Relaxed structures from a DFT study of the etch step (*NH)(*O)2SiF + H2O(g) → (*O)2SiF(OH) + *NH2 (H2O breaking the Si-N back bond; NH in place of one of the site's O neighbours) on α-cristobalite SiO2(101) with 4.9 single silanols per nm²

They can include metastable forms and reference structures, such as a clean host or a free molecule. Learned potentials proposed many of the starting structures, and made any amorphous part.

A slab (FH16NO62Si32), relaxed in r2SCAN+rVV10 with the first 40 atoms held:
112
Lattice="12.8567 0 0 -2.0524 12.6918 0 0 0 22.5" pbc="T T F"
H 7.08 2.814 6
H 3.353 5.987 6
H -0.375 9.16 6
H 8.755 12.333 6
H 1.73 0.184 6.474
H 10.859 3.357 6.474
H 7.132 6.53 6.474
H 3.405 9.703 6.474
O 5.86 1.102 7.332
O 2.133 4.275 7.332
O 11.262 7.448 7.332
O 7.535 10.621 7.332
Si 6.589 2.542 7.355
Si 2.862 5.715 7.355
Si -0.866 8.888 7.355
Si 8.264 12.061 7.355
Si 2.254 0.295 7.843
O 9.267 0.518 7.774
Si 11.383 3.467 7.843
O 5.539 3.691 7.774
Si 7.656 6.64 7.843
O 1.812 6.864 7.774
Si 3.929 9.813 7.843
O 10.941 10.037 7.774
O 0 2.816 7.898
O 9.129 5.989 7.898
O 5.402 9.162 7.898
O 1.675 12.335 7.898
Si 5.232 0.017 8.345
O 2.383 1.84 8.29
Si 1.505 3.19 8.345
O 11.512 5.013 8.29
Si 10.634 6.363 8.345
O 7.785 8.186 8.29
Si 6.907 9.536 8.345
O 4.058 11.358 8.29
O 7.806 2.577 8.414
O 4.078 5.75 8.414
O 0.351 8.923 8.414
O 9.481 12.096 8.414
Si 9.104 1.717 8.855
O 10.408 2.672 8.864
Si 5.378 4.891 8.854
O 6.679 5.848 8.862
Si 1.649 8.064 8.853
O 2.952 9.02 8.865
Si 10.778 11.238 8.85
O -0.774 12.191 8.864
O 5.247 0.639 9.832
O 1.555 3.864 9.808
O 10.673 7.026 9.813
O 6.904 10.169 9.831
O 5.203 4.299 10.348
O 10.559 10.671 10.346
O 8.914 1.142 10.36
O 1.447 7.495 10.352
O 0.198 2.157 11.22
O 9.184 5.397 11.208
Si 4.571 0.394 11.272
Si 0.915 3.606 11.258
Si 9.998 6.793 11.252
O 5.485 8.518 11.301
Si 6.259 9.938 11.291
O 1.712 11.681 11.256
O 3.571 1.617 11.605
O -0.142 4.776 11.603
O 9.002 8.013 11.594
O 5.236 11.145 11.632
Si 9.471 1.402 11.862
Si 5.704 4.51 11.876
Si 1.941 7.678 11.883
Si 11.072 10.862 11.869
O -0.329 10.191 12.049
O 10.957 0.8 12.068
O 7.183 3.907 12.108
O 3.409 7.051 12.088
O 9.619 2.988 12.168
O 5.8 6.076 12.241
Si 12.503 1.128 12.347
Si 8.724 4.321 12.334
O 2.058 9.241 12.288
O -1.603 12.422 12.25
O 5.729 0.398 12.4
O 2.081 3.658 12.38
O 11.158 6.774 12.38
Si 4.946 7.439 12.394
O 7.436 9.976 12.399
Si 1.198 10.604 12.357
Si 3.374 2.754 12.744
Si -0.384 5.905 12.741
O 4.674 3.707 12.837
O 0.892 6.894 12.837
Si 8.756 9.115 12.757
O 10.021 10.121 12.849
Si 5.036 12.292 12.755
N 8.422 0.621 12.951
O -0.147 1.807 13.816
O 8.948 4.977 13.81
O 1.365 11.302 13.822
H 8.733 0.676 13.914
O 5.063 8.042 13.89
H 9.86 4.96 14.134
H 0.758 1.78 14.159
O 2.992 2.043 14.161
O -0.75 5.186 14.157
H 5.944 8.229 14.234
O 8.429 8.383 14.17
F 4.788 11.607 14.165
H 3.402 1.192 14.349
H -0.359 4.323 14.328
H 8.759 7.488 14.302
H 1.952 10.865 14.443

A slab (FH18NO63Si32), relaxed in r2SCAN+rVV10 with the first 40 atoms held:
115
Lattice="12.8567 0 0 -2.0524 12.6918 0 0 0 22.5" pbc="T T F"
H 7.08 2.814 6
H 3.353 5.987 6
H -0.375 9.16 6
H 8.755 12.333 6
H 1.73 0.184 6.474
H 10.859 3.357 6.474
H 7.132 6.53 6.474
H 3.405 9.703 6.474
O 5.86 1.102 7.332
O 2.133 4.275 7.332
O 11.262 7.448 7.332
O 7.535 10.621 7.332
Si 6.589 2.542 7.355
Si 2.862 5.715 7.355
Si -0.866 8.888 7.355
Si 8.264 12.061 7.355
Si 2.254 0.295 7.843
O 9.267 0.518 7.774
Si 11.383 3.467 7.843
O 5.539 3.691 7.774
Si 7.656 6.64 7.843
O 1.812 6.864 7.774
Si 3.929 9.813 7.843
O 10.941 10.037 7.774
O 0 2.816 7.898
O 9.129 5.989 7.898
O 5.402 9.162 7.898
O 1.675 12.335 7.898
Si 5.232 0.017 8.345
O 2.383 1.84 8.29
Si 1.505 3.19 8.345
O 11.512 5.013 8.29
Si 10.634 6.363 8.345
O 7.785 8.186 8.29
Si 6.907 9.536 8.345
O 4.058 11.358 8.29
O 7.806 2.577 8.414
O 4.078 5.75 8.414
O 0.351 8.923 8.414
O 9.481 12.096 8.414
Si 1.649 8.062 8.85
Si 10.776 11.238 8.847
Si 9.107 1.718 8.856
O 10.408 2.674 8.864
Si 5.378 4.891 8.855
O 6.678 5.849 8.861
O 2.949 9.024 8.866
O -0.771 12.186 8.867
O 5.205 0.617 9.846
O 1.559 3.887 9.793
O 10.69 7.034 9.808
O 6.907 10.176 9.829
O 5.214 4.298 10.35
O 1.456 7.461 10.336
O 10.535 10.668 10.337
O 8.945 1.147 10.368
O 0.301 2.132 11.219
O 9.211 5.392 11.189
Si 10.022 6.789 11.247
Si 4.611 0.443 11.335
Si 0.953 3.612 11.252
O 5.491 8.532 11.298
Si 6.279 9.942 11.296
O 1.77 11.723 11.454
O -0.149 4.742 11.602
O 9.02 8.002 11.592
O 3.621 1.662 11.691
O 5.262 11.148 11.663
Si 11.086 10.837 11.846
Si 9.542 1.411 11.856
Si 5.739 4.524 11.869
Si 1.965 7.637 11.862
O -0.319 10.133 11.96
O 11.035 0.825 12.054
O 7.215 3.904 12.087
O 3.439 7.024 12.064
O 9.663 2.997 12.163
O 5.86 6.097 12.206
O 2.069 9.204 12.249
O -1.556 12.386 12.245
Si 12.589 1.115 12.348
O 2.129 3.731 12.347
Si 8.753 4.321 12.32
O 5.842 0.484 12.384
O 11.183 6.765 12.374
Si 4.969 7.434 12.378
O 7.465 9.968 12.395
Si 1.185 10.542 12.377
Si -0.368 5.881 12.735
Si 3.398 2.832 12.805
O 0.919 6.858 12.824
Si 8.779 9.101 12.757
Si 5.108 12.327 12.756
O 4.719 3.765 12.865
O 10.052 10.1 12.851
N 8.529 0.602 12.958
O -0.046 1.785 13.815
O 8.969 4.99 13.793
H 8.914 0.554 13.893
O 5.074 8.021 13.882
O 1.24 11.08 13.925
H 0.871 1.811 14.136
H 9.878 4.962 14.127
O 2.961 2.229 14.233
O -0.738 5.18 14.159
H 5.953 8.196 14.238
O 8.46 8.365 14.171
F 4.83 11.693 14.191
H 8.742 7.45 14.271
H -0.327 4.33 14.352
H 0.963 10.45 14.597
H 3.574 1.619 14.72
H 2.117 12.339 14.871
O 4.454 0.408 15.408
H 5.413 0.399 15.35

A slab (FH18NO63Si32), relaxed in r2SCAN+rVV10 with the first 40 atoms held:
115
Lattice="12.8567 0 0 -2.0524 12.6918 0 0 0 22.5" pbc="T T F"
H 7.08 2.814 6
H 3.353 5.987 6
H -0.375 9.16 6
H 8.755 12.333 6
H 1.73 0.184 6.474
H 10.859 3.357 6.474
H 7.132 6.53 6.474
H 3.405 9.703 6.474
O 5.86 1.102 7.332
O 2.133 4.275 7.332
O 11.262 7.448 7.332
O 7.535 10.621 7.332
Si 6.589 2.542 7.355
Si 2.862 5.715 7.355
Si -0.866 8.888 7.355
Si 8.264 12.061 7.355
Si 2.254 0.295 7.843
O 9.267 0.518 7.774
Si 11.383 3.467 7.843
O 5.539 3.691 7.774
Si 7.656 6.64 7.843
O 1.812 6.864 7.774
Si 3.929 9.813 7.843
O 10.941 10.037 7.774
O 0 2.816 7.898
O 9.129 5.989 7.898
O 5.402 9.162 7.898
O 1.675 12.335 7.898
Si 5.232 0.017 8.345
O 2.383 1.84 8.29
Si 1.505 3.19 8.345
O 11.512 5.013 8.29
Si 10.634 6.363 8.345
O 7.785 8.186 8.29
Si 6.907 9.536 8.345
O 4.058 11.358 8.29
O 7.806 2.577 8.414
O 4.078 5.75 8.414
O 0.351 8.923 8.414
O 9.481 12.096 8.414
Si 10.774 11.236 8.848
Si 9.106 1.718 8.852
O 10.408 2.673 8.865
Si 5.378 4.892 8.852
O 6.679 5.849 8.862
Si 1.649 8.063 8.856
O 2.951 9.022 8.863
O -0.773 12.186 8.866
O 5.226 0.614 9.848
O 1.567 3.869 9.805
O 10.686 7.033 9.809
O 6.908 10.177 9.829
O 5.216 4.294 10.346
O 10.506 10.664 10.331
O 8.93 1.144 10.36
O 1.467 7.481 10.352
O 0.272 2.124 11.216
O 9.209 5.387 11.187
Si 10.02 6.785 11.248
Si 4.594 0.4 11.315
Si 0.947 3.593 11.26
O 5.494 8.523 11.291
Si 6.28 9.933 11.292
O 1.767 11.681 11.398
O -0.138 4.736 11.611
O 9.012 7.992 11.599
O 3.611 1.63 11.666
O 5.262 11.141 11.661
Si 9.531 1.408 11.845
Si 11.082 10.818 11.834
Si 5.738 4.518 11.865
Si 1.958 7.668 11.887
O -0.331 10.111 11.898
O 11.013 0.801 12.039
O 7.215 3.903 12.092
O 3.433 7.05 12.097
O 9.664 2.992 12.155
O 5.843 6.087 12.213
O -1.567 12.373 12.227
Si 12.567 1.091 12.333
Si 8.755 4.317 12.318
O 2.056 9.226 12.291
O 5.798 0.439 12.408
O 2.112 3.67 12.378
O 11.18 6.755 12.374
Si 4.971 7.438 12.386
O 7.461 9.966 12.396
Si 1.142 10.557 12.397
Si -0.365 5.881 12.738
Si 5.101 12.324 12.739
Si 3.409 2.793 12.784
O 4.717 3.739 12.848
O 0.918 6.856 12.83
Si 8.775 9.098 12.758
O 10.049 10.091 12.849
N 8.501 0.619 12.948
O -0.086 1.755 13.809
O 8.98 4.974 13.795
H 8.859 0.615 13.895
O 5.128 8.034 13.883
O 0.995 11.085 13.907
H 9.896 4.966 14.11
H 0.817 1.724 14.158
O 3.035 2.156 14.228
O -0.742 5.171 14.158
H 6.024 8.176 14.209
O 8.434 8.367 14.17
F 4.842 11.694 14.196
H -0.344 4.311 14.332
H 8.767 7.473 14.3
H 1.615 11.677 14.36
H 3.66 1.542 14.646
H 3.474 12.523 15.111
O 4.64 0.129 15.366
H 2.488 12.598 16.296

A slab (FH18NO63Si32), relaxed in r2SCAN+rVV10 with the first 40 atoms held:
115
Lattice="12.8567 0 0 -2.0524 12.6918 0 0 0 22.5" pbc="T T F"
H 7.08 2.814 6
H 3.353 5.987 6
H -0.375 9.16 6
H 8.755 12.333 6
H 1.73 0.184 6.474
H 10.859 3.357 6.474
H 7.132 6.53 6.474
H 3.405 9.703 6.474
O 5.86 1.102 7.332
O 2.133 4.275 7.332
O 11.262 7.448 7.332
O 7.535 10.621 7.332
Si 6.589 2.542 7.355
Si 2.862 5.715 7.355
Si -0.866 8.888 7.355
Si 8.264 12.061 7.355
Si 2.254 0.295 7.843
O 9.267 0.518 7.774
Si 11.383 3.467 7.843
O 5.539 3.691 7.774
Si 7.656 6.64 7.843
O 1.812 6.864 7.774
Si 3.929 9.813 7.843
O 10.941 10.037 7.774
O 0 2.816 7.898
O 9.129 5.989 7.898
O 5.402 9.162 7.898
O 1.675 12.335 7.898
Si 5.232 0.017 8.345
O 2.383 1.84 8.29
Si 1.505 3.19 8.345
O 11.512 5.013 8.29
Si 10.634 6.363 8.345
O 7.785 8.186 8.29
Si 6.907 9.536 8.345
O 4.058 11.358 8.29
O 7.806 2.577 8.414
O 4.078 5.75 8.414
O 0.351 8.923 8.414
O 9.481 12.096 8.414
Si 10.774 11.236 8.847
Si 9.106 1.718 8.852
O 10.408 2.673 8.865
Si 5.379 4.892 8.852
O 6.679 5.85 8.862
Si 1.649 8.064 8.856
O 2.952 9.022 8.864
O -0.773 12.185 8.866
O 5.228 0.616 9.846
O 1.566 3.87 9.805
O 10.684 7.032 9.81
O 6.908 10.178 9.828
O 5.217 4.295 10.346
O 10.506 10.66 10.328
O 8.933 1.138 10.359
O 1.466 7.483 10.352
O 0.267 2.13 11.219
O 9.208 5.392 11.196
Si 4.598 0.402 11.315
Si 0.947 3.596 11.262
Si 10.02 6.788 11.251
O 5.504 8.521 11.295
Si 6.283 9.934 11.293
O 1.775 11.681 11.398
O -0.135 4.742 11.614
O 9.016 7.997 11.605
O 3.612 1.629 11.665
O 5.26 11.138 11.662
Si 9.535 1.404 11.843
Si 11.088 10.819 11.828
Si 5.74 4.516 11.866
Si 1.962 7.671 11.885
O -0.325 10.11 11.889
O 11.016 0.797 12.044
O 9.666 2.989 12.145
O 7.216 3.899 12.092
O 3.437 7.05 12.09
O 5.845 6.084 12.217
O -1.558 12.375 12.213
Si 12.571 1.089 12.332
Si 8.757 4.312 12.32
O 2.062 9.228 12.292
O 5.803 0.444 12.405
O 2.113 3.67 12.379
O 11.182 6.76 12.375
Si 4.974 7.436 12.387
O 7.465 9.975 12.394
Si 1.145 10.558 12.395
Si -0.362 5.888 12.739
Si 5.102 12.324 12.738
Si 3.41 2.791 12.783
O 4.718 3.737 12.848
O 0.922 6.862 12.83
Si 8.78 9.108 12.759
O 10.056 10.097 12.848
N 8.506 0.615 12.947
O -0.076 1.741 13.812
O 8.983 4.954 13.802
H 8.88 0.587 13.888
O 5.123 8.032 13.885
O 0.99 11.087 13.903
H 9.899 4.948 14.114
H 0.829 1.714 14.154
O 3.037 2.152 14.226
O -0.74 5.183 14.162
H 6.017 8.174 14.216
O 8.434 8.389 14.176
F 4.843 11.694 14.195
H 8.801 7.513 14.334
H -0.315 4.342 14.359
H 1.615 11.667 14.365
H 3.662 1.532 14.638
H 3.474 12.52 15.116
O 4.637 0.124 15.362
H 2.487 12.622 16.298

A slab (FH18NO63Si32), relaxed in r2SCAN+rVV10 with the first 40 atoms held:
115
Lattice="12.8567 0 0 -2.0524 12.6918 0 0 0 22.5" pbc="T T F"
H 7.08 2.814 6
H 3.353 5.987 6
H -0.375 9.16 6
H 8.755 12.333 6
H 1.73 0.184 6.474
H 10.859 3.357 6.474
H 7.132 6.53 6.474
H 3.405 9.703 6.474
O 5.86 1.102 7.332
O 2.133 4.275 7.332
O 11.262 7.448 7.332
O 7.535 10.621 7.332
Si 6.589 2.542 7.355
Si 2.862 5.715 7.355
Si -0.866 8.888 7.355
Si 8.264 12.061 7.355
Si 2.254 0.295 7.843
O 9.267 0.518 7.774
Si 11.383 3.467 7.843
O 5.539 3.691 7.774
Si 7.656 6.64 7.843
O 1.812 6.864 7.774
Si 3.929 9.813 7.843
O 10.941 10.037 7.774
O 0 2.816 7.898
O 9.129 5.989 7.898
O 5.402 9.162 7.898
O 1.675 12.335 7.898
Si 5.232 0.017 8.345
O 2.383 1.84 8.29
Si 1.505 3.19 8.345
O 11.512 5.013 8.29
Si 10.634 6.363 8.345
O 7.785 8.186 8.29
Si 6.907 9.536 8.345
O 4.058 11.358 8.29
O 7.806 2.577 8.414
O 4.078 5.75 8.414
O 0.351 8.923 8.414
O 9.481 12.096 8.414
Si 5.379 4.894 8.846
Si 10.779 11.238 8.849
Si 9.103 1.715 8.857
O 10.406 2.671 8.864
O 6.679 5.851 8.863
Si 1.649 8.065 8.85
O 2.953 9.02 8.864
O -0.774 12.192 8.863
O 5.234 0.641 9.836
O 1.559 3.862 9.809
O 10.644 7.014 9.821
O 6.931 10.17 9.827
O 5.206 4.306 10.34
O 1.444 7.486 10.343
O 10.576 10.661 10.34
O 8.913 1.127 10.358
O 0.169 2.175 11.215
Si 4.58 0.408 11.291
Si 0.911 3.61 11.258
O 9.191 5.421 11.301
Si 10.007 6.818 11.289
O 5.47 8.543 11.287
Si 6.284 9.942 11.28
O 1.765 11.676 11.308
O 3.589 1.629 11.647
O -0.127 4.794 11.601
O 9.02 8.045 11.635
O 5.257 11.158 11.593
Si 9.488 1.388 11.855
Si 5.725 4.52 11.856
Si 1.962 7.671 11.866
Si -1.75 10.87 11.856
O 3.433 7.031 12.041
O -0.304 10.178 12.04
O 10.967 0.772 12.06
O 9.631 2.974 12.138
O 7.186 3.873 12.093
O 5.84 6.086 12.228
O -1.559 12.437 12.2
Si 12.515 1.118 12.333
O 2.102 9.235 12.259
O 5.766 0.419 12.404
O 2.071 3.635 12.385
Si 8.725 4.293 12.366
O 11.2 6.805 12.379
Si 4.964 7.433 12.358
O 7.436 9.968 12.407
Si 1.216 10.586 12.383
Si -0.359 5.92 12.748
Si 5.062 12.282 12.733
Si 3.386 2.784 12.777
O 4.694 3.742 12.828
O 0.931 6.894 12.84
Si 8.791 9.16 12.797
O 10.043 10.177 12.85
N 8.441 0.611 12.962
O -0.143 1.773 13.813
H 8.802 0.597 13.909
O 8.849 4.826 13.891
O 5.219 7.968 13.873
O 1.273 11.185 13.886
H 4.855 8.818 14.133
F 4.788 11.514 14.104
H 0.725 1.655 14.22
H 6.105 2.114 14.182
O 3.106 2.152 14.239
H 9.728 5.065 14.211
O -0.715 5.203 14.164
H -0.339 4.332 14.327
O 8.644 8.505 14.265
H 2.111 11.478 14.251
H 7.826 8.036 14.452
H 3.918 1.922 14.729
O 5.774 1.822 15.042
H 6.072 2.502 15.655

A slab (FH18NO63Si32), relaxed in r2SCAN+rVV10 with the first 40 atoms held:
115
Lattice="12.8567 0 0 -2.0524 12.6918 0 0 0 22.5" pbc="T T F"
H 7.08 2.814 6
H 3.353 5.987 6
H -0.375 9.16 6
H 8.755 12.333 6
H 1.73 0.184 6.474
H 10.859 3.357 6.474
H 7.132 6.53 6.474
H 3.405 9.703 6.474
O 5.86 1.102 7.332
O 2.133 4.275 7.332
O 11.262 7.448 7.332
O 7.535 10.621 7.332
Si 6.589 2.542 7.355
Si 2.862 5.715 7.355
Si -0.866 8.888 7.355
Si 8.264 12.061 7.355
Si 2.254 0.295 7.843
O 9.267 0.518 7.774
Si 11.383 3.467 7.843
O 5.539 3.691 7.774
Si 7.656 6.64 7.843
O 1.812 6.864 7.774
Si 3.929 9.813 7.843
O 10.941 10.037 7.774
O 0 2.816 7.898
O 9.129 5.989 7.898
O 5.402 9.162 7.898
O 1.675 12.335 7.898
Si 5.232 0.017 8.345
O 2.383 1.84 8.29
Si 1.505 3.19 8.345
O 11.512 5.013 8.29
Si 10.634 6.363 8.345
O 7.785 8.186 8.29
Si 6.907 9.536 8.345
O 4.058 11.358 8.29
O 7.806 2.577 8.414
O 4.078 5.75 8.414
O 0.351 8.923 8.414
O 9.481 12.096 8.414
Si 1.648 8.06 8.845
Si 10.769 11.235 8.842
Si 9.101 1.714 8.85
O 10.395 2.683 8.857
Si 5.378 4.89 8.856
O 6.679 5.85 8.863
O 2.95 9.02 8.867
O -0.78 12.189 8.868
O 1.57 3.916 9.785
O 10.704 7.057 9.799
O 6.903 10.188 9.831
O 5.268 0.583 9.864
O 1.461 7.427 10.32
O 10.487 10.629 10.311
O 8.959 1.125 10.361
O 5.229 4.297 10.354
O 11.454 1.051 11.207
O 9.46 5.282 11.192
O 1.645 11.633 11.19
Si 4.585 0.293 11.3
Si 1.256 3.654 11.336
Si 10.159 6.73 11.277
O 5.667 8.404 11.272
Si 6.378 9.851 11.317
O 0.92 2.089 11.471
Si 9.925 1.37 11.642
O 3.716 1.585 11.702
O 9.106 7.863 11.727
Si 5.9 4.435 11.829
O 0.065 4.627 11.824
Si 2.061 7.626 11.807
O -0.304 9.974 11.788
Si -1.723 10.732 11.784
O 5.351 10.984 11.84
O 7.394 3.843 11.859
O 3.546 7.015 11.925
Si -0.085 1.041 12.137
O 9.814 2.884 12.176
O 2.139 9.201 12.161
Si 1.159 10.484 12.232
O -1.453 12.276 12.175
O 2.551 3.91 12.265
Si 8.905 4.211 12.273
O 5.942 5.986 12.276
O 11.379 6.722 12.33
Si 5.071 7.337 12.34
O 7.607 9.895 12.364
O 5.659 0.076 12.493
Si 3.621 2.8 12.769
Si -0.195 5.885 12.82
Si 8.896 9.028 12.833
H 7.73 12.046 12.8
O 5.042 3.555 12.877
O 1.106 6.843 12.851
O 10.154 10.041 12.859
N 9.608 0.341 12.984
Si 4.606 11.662 13.105
H 10.247 0.611 13.731
O 12.358 1.49 13.652
O 1.087 11.101 13.736
O 8.939 4.827 13.77
F 3.773 10.496 13.832
H 8.304 0.064 13.928
O 5.237 7.902 13.854
H 4.729 8.682 14.103
O 3.089 2.258 14.206
H 9.797 4.976 14.183
H 0.187 1.412 14.32
O -0.594 5.375 14.309
O 8.714 8.458 14.327
H 1.78 10.807 14.331
O 5.475 12.246 14.3
H 7.937 7.923 14.513
H 3.51 1.468 14.555
H 0.066 4.902 14.819

A slab (FH18NO63Si32), relaxed in r2SCAN+rVV10 with the first 40 atoms held:
115
Lattice="12.8567 0 0 -2.0524 12.6918 0 0 0 22.5" pbc="T T F"
H 7.08 2.814 6
H 3.353 5.987 6
H -0.375 9.16 6
H 8.755 12.333 6
H 1.73 0.184 6.474
H 10.859 3.357 6.474
H 7.132 6.53 6.474
H 3.405 9.703 6.474
O 5.86 1.102 7.332
O 2.133 4.275 7.332
O 11.262 7.448 7.332
O 7.535 10.621 7.332
Si 6.589 2.542 7.355
Si 2.862 5.715 7.355
Si -0.866 8.888 7.355
Si 8.264 12.061 7.355
Si 2.254 0.295 7.843
O 9.267 0.518 7.774
Si 11.383 3.467 7.843
O 5.539 3.691 7.774
Si 7.656 6.64 7.843
O 1.812 6.864 7.774
Si 3.929 9.813 7.843
O 10.941 10.037 7.774
O 0 2.816 7.898
O 9.129 5.989 7.898
O 5.402 9.162 7.898
O 1.675 12.335 7.898
Si 5.232 0.017 8.345
O 2.383 1.84 8.29
Si 1.505 3.19 8.345
O 11.512 5.013 8.29
Si 10.634 6.363 8.345
O 7.785 8.186 8.29
Si 6.907 9.536 8.345
O 4.058 11.358 8.29
O 7.806 2.577 8.414
O 4.078 5.75 8.414
O 0.351 8.923 8.414
O 9.481 12.096 8.414
Si 10.767 11.234 8.844
Si 9.101 1.716 8.85
O 10.394 2.684 8.855
Si 5.379 4.89 8.856
O 6.68 5.849 8.863
Si 1.649 8.059 8.852
O 2.95 9.022 8.867
O -0.779 12.185 8.871
O 1.573 3.907 9.788
O 10.732 7.06 9.793
O 6.885 10.197 9.829
O 5.256 0.588 9.859
O 1.484 7.423 10.33
O 10.459 10.639 10.315
O 8.953 1.147 10.369
O 5.234 4.294 10.354
O 9.48 5.234 11.124
O 11.446 1.143 11.207
Si 10.156 6.694 11.243
Si 4.612 0.331 11.319
Si 1.253 3.63 11.335
O 5.636 8.412 11.251
Si 6.336 9.861 11.309
O 1.685 11.658 11.283
O 0.949 2.054 11.469
Si 9.909 1.382 11.657
O 3.73 1.621 11.703
O 9.068 7.805 11.664
Si 5.888 4.465 11.832
O 0.036 4.584 11.809
Si 2.038 7.628 11.841
O -0.328 10.027 11.778
Si 11.083 10.723 11.799
O 5.321 10.992 11.846
O 7.387 3.885 11.901
O 3.527 7.041 12.017
Si -0.107 1.067 12.152
O 5.938 6.018 12.248
O 2.075 9.198 12.192
O -1.578 12.263 12.245
O 9.765 2.872 12.257
O 2.529 3.915 12.28
Si 8.909 4.233 12.264
O 11.346 6.697 12.329
O 7.584 9.886 12.345
Si 1.129 10.502 12.282
Si 5.064 7.371 12.362
O 5.737 0.19 12.474
H 7.727 12.009 12.747
Si 3.621 2.824 12.781
Si -0.227 5.843 12.803
O 1.061 6.81 12.842
Si 8.84 8.96 12.77
O 10.118 9.951 12.843
O 5.027 3.602 12.891
N 9.627 0.301 12.962
Si 4.585 11.697 13.107
H 10.271 0.543 13.713
O 12.369 1.574 13.662
O 9.04 4.968 13.717
O 5.183 8 13.847
F 3.621 10.642 13.799
O 0.972 11.071 13.796
H 8.32 0.02 13.947
H 9.914 4.919 14.127
O 3.103 2.274 14.219
H 6.061 8.093 14.232
O 8.468 8.277 14.196
H 0.15 1.341 14.342
O -0.659 5.295 14.276
H 8.713 7.35 14.299
O 5.485 12.218 14.313
H 1.727 10.893 14.363
H 3.562 1.518 14.592
H -0.125 4.598 14.663

A slab (FH18NO63Si32), relaxed in r2SCAN+rVV10 with the first 40 atoms held:
115
Lattice="12.8567 0 0 -2.0524 12.6918 0 0 0 22.5" pbc="T T F"
H 7.08 2.814 6
H 3.353 5.987 6
H -0.375 9.16 6
H 8.755 12.333 6
H 1.73 0.184 6.474
H 10.859 3.357 6.474
H 7.132 6.53 6.474
H 3.405 9.703 6.474
O 5.86 1.102 7.332
O 2.133 4.275 7.332
O 11.262 7.448 7.332
O 7.535 10.621 7.332
Si 6.589 2.542 7.355
Si 2.862 5.715 7.355
Si -0.866 8.888 7.355
Si 8.264 12.061 7.355
Si 2.254 0.295 7.843
O 9.267 0.518 7.774
Si 11.383 3.467 7.843
O 5.539 3.691 7.774
Si 7.656 6.64 7.843
O 1.812 6.864 7.774
Si 3.929 9.813 7.843
O 10.941 10.037 7.774
O 0 2.816 7.898
O 9.129 5.989 7.898
O 5.402 9.162 7.898
O 1.675 12.335 7.898
Si 5.232 0.017 8.345
O 2.383 1.84 8.29
Si 1.505 3.19 8.345
O 11.512 5.013 8.29
Si 10.634 6.363 8.345
O 7.785 8.186 8.29
Si 6.907 9.536 8.345
O 4.058 11.358 8.29
O 7.806 2.577 8.414
O 4.078 5.75 8.414
O 0.351 8.923 8.414
O 9.481 12.096 8.414
Si 9.101 1.716 8.849
Si 10.768 11.234 8.844
O 10.395 2.684 8.856
Si 5.379 4.89 8.855
O 6.68 5.849 8.862
Si 1.65 8.059 8.85
O 2.949 9.023 8.866
O -0.78 12.187 8.87
O 1.562 3.905 9.79
O 10.734 7.059 9.794
O 6.884 10.201 9.827
O 5.258 0.59 9.859
O 1.495 7.42 10.328
O 10.464 10.636 10.314
O 8.954 1.143 10.366
O 5.234 4.291 10.352
O 9.459 5.259 11.133
O 11.45 1.11 11.205
Si 10.155 6.708 11.248
Si 4.594 0.334 11.31
Si 1.25 3.654 11.343
O 5.653 8.414 11.258
Si 6.338 9.87 11.31
O 1.649 11.675 11.256
O 0.934 2.084 11.506
Si 9.915 1.382 11.65
O 3.725 1.634 11.693
O 9.081 7.834 11.666
Si 5.894 4.458 11.828
O 0.05 4.626 11.818
Si 2.056 7.648 11.832
O -0.327 10.007 11.785
Si 11.095 10.728 11.796
O 5.316 10.994 11.846
O 7.391 3.87 11.891
O 3.539 7.051 12.022
Si -0.106 1.061 12.157
O 9.789 2.884 12.223
O 5.949 6.013 12.24
O 2.104 9.224 12.152
O -1.536 12.27 12.22
O 2.54 3.937 12.271
Si 8.91 4.23 12.258
O 11.34 6.702 12.341
O 7.587 9.909 12.345
Si 1.131 10.508 12.263
Si 5.081 7.368 12.364
O 5.704 0.169 12.476
Si 3.619 2.835 12.772
Si -0.213 5.883 12.816
O 1.07 6.858 12.845
Si 8.844 8.988 12.771
O 10.119 9.982 12.85
H 7.716 12.03 12.763
O 5.033 3.6 12.891
N 9.617 0.323 12.969
Si 4.577 11.695 13.109
H 10.263 0.569 13.716
O 12.33 1.526 13.667
O 9.03 4.938 13.724
F 3.64 10.625 13.815
O 0.997 11.067 13.782
H 8.308 0.047 13.932
O 5.206 7.987 13.853
O 3.09 2.287 14.208
H 9.886 4.849 14.162
H 6.089 8.09 14.227
O 8.462 8.309 14.196
H 0.151 1.424 14.34
O -0.613 5.357 14.303
H 8.752 7.399 14.329
H 1.761 10.883 14.336
O 5.476 12.24 14.303
H 3.55 1.534 14.587
H 0.048 4.878 14.806
